Relaxed crystal structures

Cu2ZnSiTe2S2 (P1), relaxed in r2SCAN+rVV10:
{"group": "P1", "cell": {"a": 6.739, "b": 5.604, "c": 5.577, "alpha": 90.04, "beta": 113.17, "gamma": 65.46}, "sites": [["Cu", "1a", 0.499, 0.751, 0.307], ["Zn", "1a", 0.5008, 0.2515, 0.7067], ["Cu", "1a", -0.0002, 0.4595, -0.0005], ["Si", "1a", -0.0002, 0.0388, 0.5001], ["Te", "1a", 0.2517, 0.6407, 0.8792], ["Te", "1a", 0.747, 0.88, 0.1359], ["S", "1a", 0.2338, 0.1277, 0.3753], ["S", "1a", 0.7658, 0.3681, 0.6201]]}

Ag2CdSiTe3Se (P1), relaxed in r2SCAN+rVV10:
{"group": "P1", "cell": {"a": 6.265, "b": 6.298, "c": 7.393, "alpha": 65.11, "beta": 65.74, "gamma": 90.18}, "sites": [["Si", "1a", 0, 0, 0], ["Ag", "1a", 0.5021, 0.4995, -0.0025], ["Ag", "1a", 0.7591, 0.2123, 0.4767], ["Cd", "1a", 0.2214, 0.7494, 0.4832], ["Se", "1a", 0.119, 0.1155, 0.2061], ["Te", "1a", 0.6523, 0.6409, 0.2452], ["Te", "1a", 0.3385, 0.8751, 0.7588], ["Te", "1a", 0.8643, 0.3295, 0.7575]]}
